Relaxed structures from a DFT study of the reaction Zn* + Ga(CH3)3(g) → [1 Ga in Zn's place, with 1 CH3 adsorbed]* + Zn(CH3)2(g) at a top Zn atom (originally bonded to 3 O) on bare wurtzite ZnO(10-10)

They can include metastable forms and reference structures, such as a clean host or a free molecule. Learned potentials proposed many of the starting structures, and made any amorphous part.

A slab (CGaH3O64Zn63), relaxed in r2SCAN+rVV10 with the first 64 atoms held:
132
Lattice="12.232 0 0 -5.4269 10.9622 0 0 0 30" pbc="T T F"
O 2.527 0.332 6
O 8.643 0.332 6
O 4.228 3.072 6
O 10.344 3.072 6
O -0.187 5.813 6
O 5.929 5.813 6
O 1.514 8.554 6
O 7.63 8.554 6
Zn 0.992 1.289 6.344
Zn 7.108 1.289 6.344
Zn 2.693 4.03 6.344
Zn 8.809 4.03 6.344
Zn -1.722 6.77 6.344
Zn 4.394 6.77 6.344
Zn -0.02 9.511 6.344
Zn 6.096 9.511 6.344
Zn 3.892 1.382 6.815
Zn 10.008 1.382 6.815
Zn -0.522 4.123 6.815
Zn 5.593 4.123 6.815
Zn 1.179 6.863 6.815
Zn 7.295 6.863 6.815
Zn -3.236 9.604 6.815
Zn 2.88 9.604 6.815
O 5.562 0.35 6.964
O 11.678 0.35 6.964
O 1.147 3.091 6.964
O 7.263 3.091 6.964
O 2.848 5.832 6.964
O 8.964 5.832 6.964
O -1.566 8.572 6.964
O 4.55 8.572 6.964
O 3.349 1.715 8.765
O 9.465 1.715 8.765
O -1.066 4.455 8.765
O 5.05 4.455 8.765
O 0.635 7.196 8.765
O 6.751 7.196 8.765
O -3.779 9.936 8.765
O 2.336 9.936 8.765
Zn 6.102 0.01 8.878
Zn 12.218 0.01 8.878
Zn 1.687 2.75 8.878
Zn 7.803 2.75 8.878
Zn 3.389 5.491 8.878
Zn 9.505 5.491 8.878
Zn -1.026 8.231 8.878
Zn 5.09 8.231 8.878
Zn 3.021 0.02 9.675
Zn 9.136 0.02 9.675
Zn 4.722 2.76 9.675
Zn 10.838 2.76 9.675
Zn 0.307 5.501 9.675
Zn 6.423 5.501 9.675
Zn 2.008 8.242 9.675
Zn 8.124 8.242 9.675
O 0.285 1.722 9.758
O 6.401 1.722 9.758
O 1.986 4.463 9.758
O 8.102 4.463 9.758
O -2.428 7.203 9.758
O 3.688 7.203 9.758
O -0.727 9.944 9.758
O 5.389 9.944 9.758
O 2.485 0.322 11.576
O 8.61 0.349 11.561
Zn 0.82 1.384 11.64
Zn 6.932 1.391 11.644
O 4.19 3.092 11.562
O 10.311 3.084 11.558
Zn 2.512 4.135 11.641
Zn 8.627 4.118 11.633
O -0.216 5.828 11.56
O 5.916 5.85 11.576
Zn -1.895 6.871 11.632
Zn 4.227 6.872 11.639
O 1.485 8.573 11.558
O 7.591 8.574 11.55
Zn -0.188 9.624 11.632
Zn 5.92 9.613 11.639
Zn 3.887 1.37 12.43
Zn 10.015 1.374 12.442
Zn -0.529 4.119 12.44
Zn 5.599 4.128 12.43
Zn 1.177 6.866 12.44
Zn 2.886 9.598 12.442
O 1.137 3.087 12.549
O 2.842 5.833 12.548
O 8.962 5.814 12.517
Zn 7.326 6.887 12.479
O -1.559 8.572 12.517
Zn -3.247 9.562 12.479
O 11.679 0.342 12.559
O 5.556 0.351 12.553
O 7.253 3.086 12.553
O 4.551 8.565 12.556
O 3.343 1.703 14.349
O 9.459 1.739 14.347
O 5.059 4.468 14.349
O 2.315 9.933 14.347
O -1.082 4.472 14.357
O 0.616 7.206 14.358
O 6.842 7.264 14.399
O -3.8 9.828 14.399
Zn 6.074 0.01 14.506
Zn 1.681 2.752 14.49
Zn 7.788 2.773 14.506
Zn 3.383 5.493 14.491
Zn 9.468 5.508 14.453
Zn 5.105 8.239 14.495
Zn -1.058 8.253 14.453
Zn 6.789 10.952 14.502
Zn -1.214 2.657 14.962
Zn 4.891 2.657 14.955
Zn 0.481 5.395 14.954
Zn 6.586 5.439 14.966
Zn 2.185 8.128 14.961
Zn -2.276 10.866 14.963
Zn 3.848 10.899 14.954
O -2.529 7.265 15.146
O 0.32 1.69 15.302
O 6.428 1.704 15.312
O 2.017 4.443 15.308
O 8.118 4.469 15.313
O 3.732 7.184 15.302
O -0.727 9.924 15.312
O 5.381 9.945 15.297
Ga -4.06 8.214 15.453
C 7.594 8.567 17.278
H 6.515 8.705 17.315
H -4.167 9.48 17.649
H 7.892 7.742 17.925
